Relaxed crystal structures

CuScAs2O7 (C2), relaxed in r2SCAN:
{"group": "C2", "cell": {"a": 6.86, "b": 8.476, "c": 4.922, "beta": 103.93}, "sites": [["Cu", "2a", 0, 0, 0], ["Sc", "2a", 0, 0.6251, 0], ["As", "4c", 0.2104, 0.2865, 0.4104], ["O", "2b", 0, 0.2044, 0.5], ["O", "4c", 0.1155, 0.8075, 0.2853], ["O", "4c", 0.1559, 0.4624, 0.2656], ["O", "4c", 0.246, 0.1485, 0.1795]]}

Li2SrGeTe4 (I-42m), relaxed in r2SCAN:
{"group": "I-42m", "cell": {"a": 7.533, "c": 8.684}, "sites": [["Li", "4d", 0, 0.5, 0.25], ["Sr", "2a", 0, 0, 0], ["Ge", "2b", 0, 0, 0.5], ["Te", "8i", 0.1996, 0.1996, 0.3306]]}

BiGaTeO6 (P312), relaxed in PBEsol:
{"group": "P312", "cell": {"a": 5.175, "c": 4.992}, "sites": [["Bi", "1a", 0, 0, 0], ["Ga", "1d", "1/3", "2/3", 0.5], ["Te", "1f", "2/3", "1/3", 0.5], ["O", "6l", 0.3734, 0.0063, 0.283]]}
